Relaxed structures from a DFT study of an adlayer of atomic H on Al/Ir-terminated IrAl(110)

They can include metastable forms and reference structures, such as a clean host or a free molecule. Learned potentials proposed many of the starting structures, and made any amorphous part.

A slab (Al32HIr32), relaxed in rev-vdW-DF2 with the first 32 atoms held:
65
Lattice="10.4141 0 0 -3.4714 9.8185 0 0 0 22.5" pbc="T T F"
Ir 0.868 1.227 6
Al 3.471 1.227 6
Ir 6.075 1.227 6
Al 8.678 1.227 6
Al 0 3.682 6
Ir 2.603 3.682 6
Al 5.207 3.682 6
Ir 7.81 3.682 6
Ir -0.868 6.136 6
Al 1.736 6.136 6
Ir 4.339 6.136 6
Al 6.943 6.136 6
Al -1.736 8.591 6
Ir 0.868 8.591 6
Al 3.471 8.591 6
Ir 6.075 8.591 6
Al 0 0 8.126
Ir 2.603 0 8.126
Al 5.207 0 8.126
Ir 7.81 0 8.126
Ir -0.868 2.455 8.126
Al 1.736 2.455 8.126
Ir 4.339 2.455 8.126
Al 6.943 2.455 8.126
Al -1.736 4.909 8.126
Ir 0.868 4.909 8.126
Al 3.471 4.909 8.126
Ir 6.075 4.909 8.126
Ir -2.603 7.364 8.126
Al 0 7.364 8.126
Ir 2.603 7.364 8.126
Al 5.207 7.364 8.126
Ir 0.867 1.225 10.201
Ir 6.071 1.23 10.193
Ir 2.572 3.704 10.204
Ir 7.808 3.68 10.201
Ir -0.839 6.116 10.204
Ir 4.342 6.138 10.201
Ir 0.868 8.594 10.201
Ir 6.078 8.589 10.194
Al 3.466 1.236 10.274
Al 8.672 1.219 10.271
Al -0.014 3.663 10.289
Al 5.197 3.684 10.274
Al 6.951 6.135 10.274
Al 1.749 6.156 10.289
Al -1.732 8.583 10.274
Al 3.477 8.6 10.271
Ir 2.603 0 12.279
Ir 7.811 0 12.282
Ir 9.521 2.42 12.279
Ir 4.332 2.459 12.27
Ir 6.075 4.909 12.279
Ir -2.596 7.358 12.27
Ir 2.628 7.399 12.279
Ir 0.87 4.908 12.366
Al 5.209 0.02 12.53
Al 6.924 2.445 12.529
Al 1.734 2.459 12.511
Al -1.73 4.909 12.507
Al 3.467 4.91 12.511
Al 0.002 7.359 12.507
Al 5.225 7.373 12.529
Al 6.94 9.798 12.529
H 0.817 4.944 13.985

A slab (Al32HIr32), relaxed in rev-vdW-DF2 with the first 32 atoms held:
65
Lattice="10.4141 0 0 -3.4714 9.8185 0 0 0 22.5" pbc="T T F"
Ir 0.868 1.227 6
Al 3.471 1.227 6
Ir 6.075 1.227 6
Al 8.678 1.227 6
Al 0 3.682 6
Ir 2.603 3.682 6
Al 5.207 3.682 6
Ir 7.81 3.682 6
Ir -0.868 6.136 6
Al 1.736 6.136 6
Ir 4.339 6.136 6
Al 6.943 6.136 6
Al -1.736 8.591 6
Ir 0.868 8.591 6
Al 3.471 8.591 6
Ir 6.075 8.591 6
Al 0 0 8.126
Ir 2.603 0 8.126
Al 5.207 0 8.126
Ir 7.81 0 8.126
Ir -0.868 2.455 8.126
Al 1.736 2.455 8.126
Ir 4.339 2.455 8.126
Al 6.943 2.455 8.126
Al -1.736 4.909 8.126
Ir 0.868 4.909 8.126
Al 3.471 4.909 8.126
Ir 6.075 4.909 8.126
Ir -2.603 7.364 8.126
Al 0 7.364 8.126
Ir 2.603 7.364 8.126
Al 5.207 7.364 8.126
Ir 0.87 1.229 10.201
Ir 6.106 1.205 10.206
Ir 2.607 3.679 10.194
Ir 7.811 3.684 10.202
Ir -0.871 6.139 10.194
Ir 4.339 6.134 10.201
Ir 0.866 8.59 10.202
Ir 6.045 8.612 10.205
Al 3.48 1.226 10.273
Al 8.692 1.247 10.29
Al 0.006 3.69 10.27
Al 5.211 3.674 10.273
Al 1.73 6.128 10.27
Al 6.939 6.144 10.273
Al -1.744 8.592 10.273
Al 3.458 8.572 10.29
Ir 2.603 0 12.278
Ir 4.346 2.45 12.27
Ir -0.842 2.49 12.28
Ir 0.868 4.909 12.28
Ir 6.075 4.909 12.278
Ir 2.578 7.327 12.279
Ir 7.803 7.369 12.27
Ir 7.808 0.001 12.366
Al 5.211 -0.001 12.51
Al 10.409 0 12.507
Al 6.944 2.45 12.511
Al 1.754 2.465 12.528
Al -1.732 4.93 12.528
Al 3.469 4.889 12.529
Al -0.019 7.354 12.529
Al 5.205 7.368 12.507
H 4.37 9.797 13.986

A slab (Al32HIr32), relaxed in rev-vdW-DF2 with the first 32 atoms held:
65
Lattice="10.4141 0 0 -3.4714 9.8185 0 0 0 22.5" pbc="T T F"
Ir 0.868 1.227 6
Al 3.471 1.227 6
Ir 6.075 1.227 6
Al 8.678 1.227 6
Al 0 3.682 6
Ir 2.603 3.682 6
Al 5.207 3.682 6
Ir 7.81 3.682 6
Ir -0.868 6.136 6
Al 1.736 6.136 6
Ir 4.339 6.136 6
Al 6.943 6.136 6
Al -1.736 8.591 6
Ir 0.868 8.591 6
Al 3.471 8.591 6
Ir 6.075 8.591 6
Al 0 0 8.126
Ir 2.603 0 8.126
Al 5.207 0 8.126
Ir 7.81 0 8.126
Ir -0.868 2.455 8.126
Al 1.736 2.455 8.126
Ir 4.339 2.455 8.126
Al 6.943 2.455 8.126
Al -1.736 4.909 8.126
Ir 0.868 4.909 8.126
Al 3.471 4.909 8.126
Ir 6.075 4.909 8.126
Ir -2.603 7.364 8.126
Al 0 7.364 8.126
Ir 2.603 7.364 8.126
Al 5.207 7.364 8.126
Ir 0.866 1.23 10.198
Ir 6.077 1.224 10.198
Ir 2.598 3.687 10.205
Ir 7.814 3.68 10.198
Ir -0.862 6.132 10.204
Ir 4.332 6.14 10.205
Ir 0.874 8.587 10.204
Ir 6.071 8.592 10.198
Al 3.472 1.227 10.267
Al 8.679 1.227 10.276
Al 0 3.681 10.278
Al 5.214 3.677 10.277
Al 1.734 6.138 10.279
Al 6.943 6.136 10.267
Al -1.74 8.594 10.278
Al 3.472 8.591 10.278
Ir 2.602 0.021 12.275
Ir 4.339 2.435 12.275
Ir -0.864 2.461 12.28
Ir 0.879 4.944 12.327
Ir 6.093 4.916 12.274
Ir 2.575 7.342 12.327
Ir 7.79 7.358 12.275
Ir 4.335 9.813 12.28
Al 1.733 2.468 12.539
Al 6.939 2.457 12.52
Al -1.727 4.911 12.542
Al 3.533 4.865 12.465
Al -0.056 7.403 12.482
Al 5.194 7.361 12.539
Al -3.469 9.817 12.518
Al 1.737 9.81 12.542
H 1.929 6 13.418

A slab (Al32H4Ir32), relaxed in rev-vdW-DF2 with the first 32 atoms held:
68
Lattice="10.4141 0 0 -3.4714 9.8185 0 0 0 22.5" pbc="T T F"
Ir 0.868 1.227 6
Al 3.471 1.227 6
Ir 6.075 1.227 6
Al 8.678 1.227 6
Al 0 3.682 6
Ir 2.603 3.682 6
Al 5.207 3.682 6
Ir 7.81 3.682 6
Ir -0.868 6.136 6
Al 1.736 6.136 6
Ir 4.339 6.136 6
Al 6.943 6.136 6
Al -1.736 8.591 6
Ir 0.868 8.591 6
Al 3.471 8.591 6
Ir 6.075 8.591 6
Al 0 0 8.126
Ir 2.603 0 8.126
Al 5.207 0 8.126
Ir 7.81 0 8.126
Ir -0.868 2.455 8.126
Al 1.736 2.455 8.126
Ir 4.339 2.455 8.126
Al 6.943 2.455 8.126
Al -1.736 4.909 8.126
Ir 0.868 4.909 8.126
Al 3.471 4.909 8.126
Ir 6.075 4.909 8.126
Ir -2.603 7.364 8.126
Al 0 7.364 8.126
Ir 2.603 7.364 8.126
Al 5.207 7.364 8.126
Ir 0.868 1.227 10.204
Ir 6.075 1.227 10.216
Ir 2.603 3.682 10.208
Ir 7.81 3.682 10.216
Ir -0.868 6.136 10.216
Ir 4.339 6.136 10.204
Ir 0.868 8.591 10.216
Ir 6.075 8.591 10.208
Al 3.479 1.233 10.271
Al 8.671 1.221 10.271
Al 0.003 3.691 10.271
Al 5.204 3.672 10.271
Al 1.728 6.13 10.271
Al 6.95 6.142 10.271
Al -1.739 8.582 10.271
Al 3.474 8.601 10.271
Ir 7.812 -0.001 12.281
Ir 4.338 2.455 12.281
Ir 9.542 2.457 12.342
Ir 0.869 4.908 12.281
Ir 6.079 4.906 12.342
Ir -2.605 7.364 12.281
Ir 2.599 7.367 12.342
Ir -0.864 9.815 12.342
Al 0.015 0.022 12.47
Al 1.72 2.433 12.47
Al 6.96 2.479 12.517
Al 3.487 4.931 12.47
Al 8.661 4.884 12.517
Al 5.192 7.342 12.47
Al 0.018 7.389 12.517
Al 1.718 9.794 12.517
H 2.393 0.149 13.943
H -0.659 2.307 13.943
H 5.864 5.058 13.943
H 2.812 7.216 13.943

A slab (Al32H4Ir32), relaxed in rev-vdW-DF2 with the first 32 atoms held:
68
Lattice="10.4141 0 0 -3.4714 9.8185 0 0 0 22.5" pbc="T T F"
Ir 0.868 1.227 6
Al 3.471 1.227 6
Ir 6.075 1.227 6
Al 8.678 1.227 6
Al 0 3.682 6
Ir 2.603 3.682 6
Al 5.207 3.682 6
Ir 7.81 3.682 6
Ir -0.868 6.136 6
Al 1.736 6.136 6
Ir 4.339 6.136 6
Al 6.943 6.136 6
Al -1.736 8.591 6
Ir 0.868 8.591 6
Al 3.471 8.591 6
Ir 6.075 8.591 6
Al 0 0 8.126
Ir 2.603 0 8.126
Al 5.207 0 8.126
Ir 7.81 0 8.126
Ir -0.868 2.455 8.126
Al 1.736 2.455 8.126
Ir 4.339 2.455 8.126
Al 6.943 2.455 8.126
Al -1.736 4.909 8.126
Ir 0.868 4.909 8.126
Al 3.471 4.909 8.126
Ir 6.075 4.909 8.126
Ir -2.603 7.364 8.126
Al 0 7.364 8.126
Ir 2.603 7.364 8.126
Al 5.207 7.364 8.126
Ir 0.865 1.222 10.206
Ir 6.042 1.254 10.216
Ir 2.608 3.686 10.206
Ir 7.845 3.655 10.216
Ir -0.831 6.113 10.216
Ir 4.344 6.142 10.194
Ir 0.832 8.614 10.216
Ir 6.071 8.585 10.194
Al 3.466 1.231 10.297
Al 8.659 1.206 10.276
Al 0.007 3.677 10.297
Al 5.228 3.703 10.276
Al 6.961 6.124 10.262
Al 1.749 6.162 10.276
Al -1.748 8.565 10.276
Al 3.454 8.603 10.262
Ir 9.523 2.425 12.346
Ir 4.364 2.483 12.346
Ir 0.887 4.941 12.346
Ir 6.099 4.936 12.276
Ir 7.794 7.332 12.276
Ir 2.623 7.395 12.276
Ir -0.886 9.786 12.346
Ir 4.316 9.79 12.276
Al 1.737 2.454 12.429
Al 5.189 0.013 12.538
Al 6.944 2.454 12.535
Al -1.716 4.895 12.538
Al 3.483 4.924 12.463
Al 0.001 7.364 12.535
Al 5.208 7.364 12.531
Al 6.933 9.803 12.464
H 2.115 0.254 13.879
H -0.465 2.078 13.879
H 3.936 2.83 13.879
H 1.36 4.652 13.878

A slab (Al32H4Ir32), relaxed in rev-vdW-DF2 with the first 32 atoms held:
68
Lattice="10.4141 0 0 -3.4714 9.8185 0 0 0 22.5" pbc="T T F"
Ir 0.868 1.227 6
Al 3.471 1.227 6
Ir 6.075 1.227 6
Al 8.678 1.227 6
Al 0 3.682 6
Ir 2.603 3.682 6
Al 5.207 3.682 6
Ir 7.81 3.682 6
Ir -0.868 6.136 6
Al 1.736 6.136 6
Ir 4.339 6.136 6
Al 6.943 6.136 6
Al -1.736 8.591 6
Ir 0.868 8.591 6
Al 3.471 8.591 6
Ir 6.075 8.591 6
Al 0 0 8.126
Ir 2.603 0 8.126
Al 5.207 0 8.126
Ir 7.81 0 8.126
Ir -0.868 2.455 8.126
Al 1.736 2.455 8.126
Ir 4.339 2.455 8.126
Al 6.943 2.455 8.126
Al -1.736 4.909 8.126
Ir 0.868 4.909 8.126
Al 3.471 4.909 8.126
Ir 6.075 4.909 8.126
Ir -2.603 7.364 8.126
Al 0 7.364 8.126
Ir 2.603 7.364 8.126
Al 5.207 7.364 8.126
Ir 0.883 1.217 10.209
Ir 6.077 1.226 10.212
Ir 2.606 3.68 10.212
Ir 7.825 3.671 10.209
Ir -0.866 6.135 10.212
Ir 4.354 6.126 10.209
Ir 0.883 8.581 10.209
Ir 6.077 8.59 10.212
Al 3.482 1.228 10.271
Al 8.681 1.217 10.271
Al 0.011 3.683 10.271
Al 5.21 3.671 10.271
Al 1.738 6.126 10.271
Al 6.953 6.137 10.271
Al -1.733 8.581 10.271
Al 3.482 8.592 10.271
Ir 2.576 0.019 12.34
Ir 7.811 -0.001 12.28
Ir 4.34 2.454 12.28
Ir 9.519 2.474 12.34
Ir 0.869 4.909 12.28
Ir 6.048 4.928 12.34
Ir -2.603 7.363 12.28
Ir 2.576 7.383 12.34
Al 0.006 0.029 12.492
Al 1.71 2.439 12.492
Al 6.949 2.484 12.492
Al 3.478 4.939 12.492
Al 8.653 4.894 12.492
Al 5.181 7.348 12.492
Al 0.006 7.393 12.492
Al 1.71 9.803 12.492
H -0.57 2.244 13.915
H 6.372 4.699 13.915
H 2.901 7.153 13.915
H -0.57 9.608 13.915

A slab (Al32H4Ir32), relaxed in rev-vdW-DF2 with the first 32 atoms held:
68
Lattice="10.4141 0 0 -3.4714 9.8185 0 0 0 22.5" pbc="T T F"
Ir 0.868 1.227 6
Al 3.471 1.227 6
Ir 6.075 1.227 6
Al 8.678 1.227 6
Al 0 3.682 6
Ir 2.603 3.682 6
Al 5.207 3.682 6
Ir 7.81 3.682 6
Ir -0.868 6.136 6
Al 1.736 6.136 6
Ir 4.339 6.136 6
Al 6.943 6.136 6
Al -1.736 8.591 6
Ir 0.868 8.591 6
Al 3.471 8.591 6
Ir 6.075 8.591 6
Al 0 0 8.126
Ir 2.603 0 8.126
Al 5.207 0 8.126
Ir 7.81 0 8.126
Ir -0.868 2.455 8.126
Al 1.736 2.455 8.126
Ir 4.339 2.455 8.126
Al 6.943 2.455 8.126
Al -1.736 4.909 8.126
Ir 0.868 4.909 8.126
Al 3.471 4.909 8.126
Ir 6.075 4.909 8.126
Ir -2.603 7.364 8.126
Al 0 7.364 8.126
Ir 2.603 7.364 8.126
Al 5.207 7.364 8.126
Ir 0.848 1.24 10.207
Ir 6.045 1.243 10.212
Ir 2.622 3.673 10.207
Ir 7.809 3.688 10.212
Ir -0.867 6.141 10.205
Ir 4.364 6.12 10.197
Ir 0.83 8.613 10.203
Ir 6.071 8.589 10.202
Al 3.46 1.226 10.298
Al 8.654 1.218 10.281
Al 0.011 3.702 10.283
Al 5.216 3.679 10.298
Al 1.743 6.15 10.264
Al 6.957 6.147 10.268
Al -1.753 8.589 10.27
Al 3.451 8.586 10.265
Ir -0.841 2.435 12.347
Ir 0.917 4.934 12.274
Ir 6.136 4.916 12.348
Ir 2.619 7.349 12.272
Ir -2.598 7.36 12.275
Ir -0.873 9.773 12.346
Ir 4.322 9.776 12.275
Ir 4.369 2.43 12.366
Al 0.006 0.01 12.487
Al 1.747 2.442 12.478
Al 6.969 2.451 12.507
Al -1.706 4.883 12.5
Al 3.512 4.91 12.499
Al 5.197 7.33 12.506
Al 0.031 7.369 12.534
Al 1.727 9.787 12.54
H 2.181 0.193 13.901
H 9.37 2.576 13.949
H 3.974 2.708 13.919
H 5.9 5.14 13.937

A slab (Al32H6Ir32), relaxed in rev-vdW-DF2 with the first 32 atoms held:
70
Lattice="10.4141 0 0 -3.4714 9.8185 0 0 0 22.5" pbc="T T F"
Ir 0.868 1.227 6
Al 3.471 1.227 6
Ir 6.075 1.227 6
Al 8.678 1.227 6
Al 0 3.682 6
Ir 2.603 3.682 6
Al 5.207 3.682 6
Ir 7.81 3.682 6
Ir -0.868 6.136 6
Al 1.736 6.136 6
Ir 4.339 6.136 6
Al 6.943 6.136 6
Al -1.736 8.591 6
Ir 0.868 8.591 6
Al 3.471 8.591 6
Ir 6.075 8.591 6
Al 0 0 8.126
Ir 2.603 0 8.126
Al 5.207 0 8.126
Ir 7.81 0 8.126
Ir -0.868 2.455 8.126
Al 1.736 2.455 8.126
Ir 4.339 2.455 8.126
Al 6.943 2.455 8.126
Al -1.736 4.909 8.126
Ir 0.868 4.909 8.126
Al 3.471 4.909 8.126
Ir 6.075 4.909 8.126
Ir -2.603 7.364 8.126
Al 0 7.364 8.126
Ir 2.603 7.364 8.126
Al 5.207 7.364 8.126
Ir 0.883 1.216 10.207
Ir 6.062 1.236 10.212
Ir 2.589 3.692 10.207
Ir 7.782 3.702 10.21
Ir -0.881 6.146 10.212
Ir 4.355 6.125 10.207
Ir 0.839 8.611 10.21
Ir 6.061 8.601 10.207
Al 3.47 1.232 10.286
Al 8.677 1.244 10.272
Al -0.016 3.678 10.272
Al 5.202 3.682 10.286
Al 6.941 6.141 10.286
Al 1.734 6.153 10.272
Al -1.741 8.591 10.286
Al 3.455 8.587 10.272
Ir -0.845 2.438 12.273
Ir 4.38 2.426 12.34
Ir 0.912 4.878 12.349
Ir -2.562 7.335 12.34
Ir 2.627 7.347 12.273
Ir 4.383 9.787 12.349
Ir 6.113 4.882 12.361
Ir -0.829 9.791 12.361
Al 1.773 2.443 12.482
Al 6.956 2.422 12.503
Al -1.7 4.907 12.503
Al 3.494 4.877 12.483
Al 0.014 7.331 12.503
Al 5.245 7.352 12.482
Al -3.448 9.787 12.483
Al 1.771 9.816 12.503
H 7.512 0.212 13.918
H 2.242 0.255 13.912
H 3.983 2.707 13.89
H 0.568 5.121 13.918
H 5.714 5.165 13.912
H 7.454 7.616 13.89

A slab (Al32H6Ir32), relaxed in rev-vdW-DF2 with the first 32 atoms held:
70
Lattice="10.4141 0 0 -3.4714 9.8185 0 0 0 22.5" pbc="T T F"
Ir 0.868 1.227 6
Al 3.471 1.227 6
Ir 6.075 1.227 6
Al 8.678 1.227 6
Al 0 3.682 6
Ir 2.603 3.682 6
Al 5.207 3.682 6
Ir 7.81 3.682 6
Ir -0.868 6.136 6
Al 1.736 6.136 6
Ir 4.339 6.136 6
Al 6.943 6.136 6
Al -1.736 8.591 6
Ir 0.868 8.591 6
Al 3.471 8.591 6
Ir 6.075 8.591 6
Al 0 0 8.126
Ir 2.603 0 8.126
Al 5.207 0 8.126
Ir 7.81 0 8.126
Ir -0.868 2.455 8.126
Al 1.736 2.455 8.126
Ir 4.339 2.455 8.126
Al 6.943 2.455 8.126
Al -1.736 4.909 8.126
Ir 0.868 4.909 8.126
Al 3.471 4.909 8.126
Ir 6.075 4.909 8.126
Ir -2.603 7.364 8.126
Al 0 7.364 8.126
Ir 2.603 7.364 8.126
Al 5.207 7.364 8.126
Ir 0.866 1.224 10.2
Ir 6.045 1.249 10.222
Ir 2.604 3.682 10.204
Ir 7.811 3.682 10.224
Ir -0.837 6.115 10.222
Ir 4.342 6.14 10.2
Ir 0.868 8.591 10.224
Ir 6.075 8.591 10.198
Al 3.468 1.219 10.288
Al 8.658 1.222 10.264
Al -0.007 3.676 10.288
Al 5.214 3.688 10.288
Al 1.739 6.145 10.288
Al 6.963 6.142 10.264
Al -1.734 8.57 10.264
Al 3.47 8.612 10.264
Ir 7.81 0 12.271
Ir 9.516 2.427 12.339
Ir 4.344 2.451 12.348
Ir 0.863 4.912 12.348
Ir 6.105 4.936 12.339
Ir -2.603 7.363 12.271
Ir 2.619 7.401 12.339
Ir -0.883 9.781 12.339
Al 1.731 2.448 12.433
Al 3.476 4.915 12.432
Al 0.007 0.01 12.456
Al 6.939 2.474 12.544
Al 8.682 4.889 12.544
Al 0.02 7.367 12.544
Al 5.2 7.354 12.456
Al 1.716 9.815 12.544
H 2.141 0.217 13.884
H -0.509 2.091 13.884
H 3.887 2.774 13.879
H 1.323 4.587 13.877
H 5.716 5.273 13.884
H 3.067 7.145 13.884

A slab (Al32H6Ir32), relaxed in rev-vdW-DF2 with the first 32 atoms held:
70
Lattice="10.4141 0 0 -3.4714 9.8185 0 0 0 22.5" pbc="T T F"
Ir 0.868 1.227 6
Al 3.471 1.227 6
Ir 6.075 1.227 6
Al 8.678 1.227 6
Al 0 3.682 6
Ir 2.603 3.682 6
Al 5.207 3.682 6
Ir 7.81 3.682 6
Ir -0.868 6.136 6
Al 1.736 6.136 6
Ir 4.339 6.136 6
Al 6.943 6.136 6
Al -1.736 8.591 6
Ir 0.868 8.591 6
Al 3.471 8.591 6
Ir 6.075 8.591 6
Al 0 0 8.126
Ir 2.603 0 8.126
Al 5.207 0 8.126
Ir 7.81 0 8.126
Ir -0.868 2.455 8.126
Al 1.736 2.455 8.126
Ir 4.339 2.455 8.126
Al 6.943 2.455 8.126
Al -1.736 4.909 8.126
Ir 0.868 4.909 8.126
Al 3.471 4.909 8.126
Ir 6.075 4.909 8.126
Ir -2.603 7.364 8.126
Al 0 7.364 8.126
Ir 2.603 7.364 8.126
Al 5.207 7.364 8.126
Ir 0.887 1.209 10.197
Ir 6.042 1.254 10.212
Ir 2.594 3.683 10.203
Ir 7.774 3.704 10.212
Ir -0.866 6.128 10.222
Ir 4.335 6.146 10.203
Ir 0.876 8.592 10.222
Ir 6.099 8.579 10.197
Al 3.474 1.224 10.283
Al 8.67 1.234 10.257
Al -0.027 3.66 10.276
Al 5.196 3.69 10.284
Al 1.727 6.142 10.291
Al 6.946 6.135 10.283
Al -1.717 8.578 10.288
Al 3.482 8.624 10.276
Ir 7.853 0.027 12.272
Ir 4.346 2.448 12.342
Ir 9.535 2.405 12.273
Ir 0.851 4.88 12.346
Ir 6.084 4.905 12.342
Ir 2.625 7.389 12.346
Al 3.47 4.91 12.441
Ir -2.578 7.341 12.355
Ir -0.838 9.802 12.355
Al 1.734 2.438 12.461
Al 6.939 2.457 12.548
Al -1.727 4.891 12.538
Al 0.019 7.35 12.542
Al 5.222 7.371 12.461
Al -3.442 9.798 12.505
Al 1.756 9.817 12.537
H 2.343 0.19 13.937
H 3.894 2.767 13.873
H 1.191 4.606 13.911
H 5.63 5.226 13.872
H 2.992 7.164 13.912
H 7.547 7.544 13.938

A slab (Al32H8Ir32), relaxed in rev-vdW-DF2 with the first 32 atoms held:
72
Lattice="10.4141 0 0 -3.4714 9.8185 0 0 0 22.5" pbc="T T F"
Ir 0.868 1.227 6
Al 3.471 1.227 6
Ir 6.075 1.227 6
Al 8.678 1.227 6
Al 0 3.682 6
Ir 2.603 3.682 6
Al 5.207 3.682 6
Ir 7.81 3.682 6
Ir -0.868 6.136 6
Al 1.736 6.136 6
Ir 4.339 6.136 6
Al 6.943 6.136 6
Al -1.736 8.591 6
Ir 0.868 8.591 6
Al 3.471 8.591 6
Ir 6.075 8.591 6
Al 0 0 8.126
Ir 2.603 0 8.126
Al 5.207 0 8.126
Ir 7.81 0 8.126
Ir -0.868 2.455 8.126
Al 1.736 2.455 8.126
Ir 4.339 2.455 8.126
Al 6.943 2.455 8.126
Al -1.736 4.909 8.126
Ir 0.868 4.909 8.126
Al 3.471 4.909 8.126
Ir 6.075 4.909 8.126
Ir -2.603 7.364 8.126
Al 0 7.364 8.126
Ir 2.603 7.364 8.126
Al 5.207 7.364 8.126
Ir 0.869 1.227 10.197
Ir 6.075 1.227 10.231
Ir 2.604 3.682 10.197
Ir 7.811 3.682 10.231
Ir -0.867 6.136 10.231
Ir 4.34 6.136 10.197
Ir 0.868 8.591 10.231
Ir 6.075 8.591 10.197
Al 3.481 1.22 10.278
Al 8.67 1.234 10.278
Al -0.009 3.688 10.279
Al 5.217 3.675 10.279
Al 1.727 6.143 10.279
Al 6.953 6.13 10.278
Al -1.726 8.584 10.278
Al 3.462 8.597 10.278
Ir 7.805 0.004 12.336
Ir 4.347 2.449 12.336
Ir 9.541 2.459 12.336
Ir 0.862 4.913 12.336
Ir 6.082 4.904 12.336
Ir -2.596 7.359 12.336
Ir 2.598 7.368 12.336
Ir -0.86 9.813 12.336
Al 0.001 -0.001 12.43
Al 1.737 2.454 12.43
Al 3.472 4.909 12.43
Al 5.208 7.363 12.43
Al 5.208 -0.001 12.555
Al 6.944 2.454 12.555
Al -1.735 4.909 12.555
Al 0.001 7.363 12.555
H 2.114 0.345 13.849
H -0.377 2.107 13.849
H 3.851 2.799 13.85
H 1.358 4.562 13.849
H 5.586 5.255 13.849
H 3.095 7.017 13.849
H 7.32 7.71 13.848
H 4.831 9.47 13.848

A slab (Al32H8Ir32), relaxed in rev-vdW-DF2 with the first 32 atoms held:
72
Lattice="10.4141 0 0 -3.4714 9.8185 0 0 0 22.5" pbc="T T F"
Ir 0.868 1.227 6
Al 3.471 1.227 6
Ir 6.075 1.227 6
Al 8.678 1.227 6
Al 0 3.682 6
Ir 2.603 3.682 6
Al 5.207 3.682 6
Ir 7.81 3.682 6
Ir -0.868 6.136 6
Al 1.736 6.136 6
Ir 4.339 6.136 6
Al 6.943 6.136 6
Al -1.736 8.591 6
Ir 0.868 8.591 6
Al 3.471 8.591 6
Ir 6.075 8.591 6
Al 0 0 8.126
Ir 2.603 0 8.126
Al 5.207 0 8.126
Ir 7.81 0 8.126
Ir -0.868 2.455 8.126
Al 1.736 2.455 8.126
Ir 4.339 2.455 8.126
Al 6.943 2.455 8.126
Al -1.736 4.909 8.126
Ir 0.868 4.909 8.126
Al 3.471 4.909 8.126
Ir 6.075 4.909 8.126
Ir -2.603 7.364 8.126
Al 0 7.364 8.126
Ir 2.603 7.364 8.126
Al 5.207 7.364 8.126
Ir 0.868 1.227 10.198
Ir 6.075 1.227 10.231
Ir 2.604 3.681 10.198
Ir 7.811 3.682 10.23
Ir -0.868 6.136 10.23
Ir 4.34 6.137 10.198
Ir 0.868 8.591 10.23
Ir 6.075 8.591 10.198
Al 3.481 1.221 10.278
Al 8.669 1.234 10.278
Al -0.009 3.689 10.278
Al 5.217 3.675 10.278
Al 1.726 6.143 10.278
Al 6.952 6.13 10.278
Al -1.726 8.584 10.278
Al 3.462 8.598 10.278
Ir 7.804 0.005 12.335
Ir 4.346 2.45 12.336
Ir 9.54 2.458 12.335
Ir 0.862 4.914 12.335
Ir 6.082 4.904 12.335
Ir -2.596 7.359 12.336
Ir 2.598 7.369 12.335
Ir -0.861 9.813 12.335
Al 0 0 12.431
Al 1.735 2.453 12.43
Al 3.473 4.91 12.43
Al 5.207 7.364 12.431
Al 5.207 0 12.555
Al 6.943 2.455 12.555
Al -1.735 4.909 12.555
Al 0.001 7.363 12.555
H 2.115 0.347 13.848
H -0.379 2.108 13.848
H 3.852 2.799 13.85
H 1.363 4.559 13.845
H 5.585 5.255 13.848
H 3.093 7.019 13.848
H 7.323 7.708 13.85
H 4.827 9.473 13.849

A slab (Al32H8Ir32), relaxed in rev-vdW-DF2 with the first 32 atoms held:
72
Lattice="10.4141 0 0 -3.4714 9.8185 0 0 0 22.5" pbc="T T F"
Ir 0.868 1.227 6
Al 3.471 1.227 6
Ir 6.075 1.227 6
Al 8.678 1.227 6
Al 0 3.682 6
Ir 2.603 3.682 6
Al 5.207 3.682 6
Ir 7.81 3.682 6
Ir -0.868 6.136 6
Al 1.736 6.136 6
Ir 4.339 6.136 6
Al 6.943 6.136 6
Al -1.736 8.591 6
Ir 0.868 8.591 6
Al 3.471 8.591 6
Ir 6.075 8.591 6
Al 0 0 8.126
Ir 2.603 0 8.126
Al 5.207 0 8.126
Ir 7.81 0 8.126
Ir -0.868 2.455 8.126
Al 1.736 2.455 8.126
Ir 4.339 2.455 8.126
Al 6.943 2.455 8.126
Al -1.736 4.909 8.126
Ir 0.868 4.909 8.126
Al 3.471 4.909 8.126
Ir 6.075 4.909 8.126
Ir -2.603 7.364 8.126
Al 0 7.364 8.126
Ir 2.603 7.364 8.126
Al 5.207 7.364 8.126
Ir 0.85 1.24 10.211
Ir 6.057 1.24 10.211
Ir 2.585 3.695 10.211
Ir 7.792 3.695 10.211
Ir -0.886 6.15 10.211
Ir 4.321 6.149 10.211
Ir 0.85 8.604 10.211
Ir 6.057 8.604 10.211
Al 3.46 1.235 10.28
Al 8.667 1.235 10.28
Al -0.012 3.69 10.28
Al 5.195 3.69 10.28
Al 1.724 6.145 10.28
Al 6.931 6.145 10.281
Al -1.747 8.6 10.281
Al 3.46 8.599 10.28
Ir -0.826 2.425 12.342
Ir 4.381 2.425 12.342
Ir 0.911 4.878 12.342
Ir 6.119 4.878 12.342
Ir -2.561 7.334 12.342
Ir 2.646 7.334 12.342
Ir -0.824 9.788 12.342
Ir 4.383 9.787 12.343
Al 1.766 2.431 12.5
Al 6.974 2.43 12.499
Al -1.703 4.888 12.499
Al 3.504 4.888 12.5
Al 0.031 7.34 12.499
Al 5.238 7.34 12.5
Al -3.438 9.797 12.5
Al 1.769 9.797 12.499
H 2.268 0.237 13.899
H 7.477 0.236 13.9
H 4.003 2.692 13.899
H 9.211 2.691 13.9
H 0.533 5.146 13.9
H 5.739 5.146 13.899
H 2.269 7.601 13.9
H 7.473 7.603 13.899
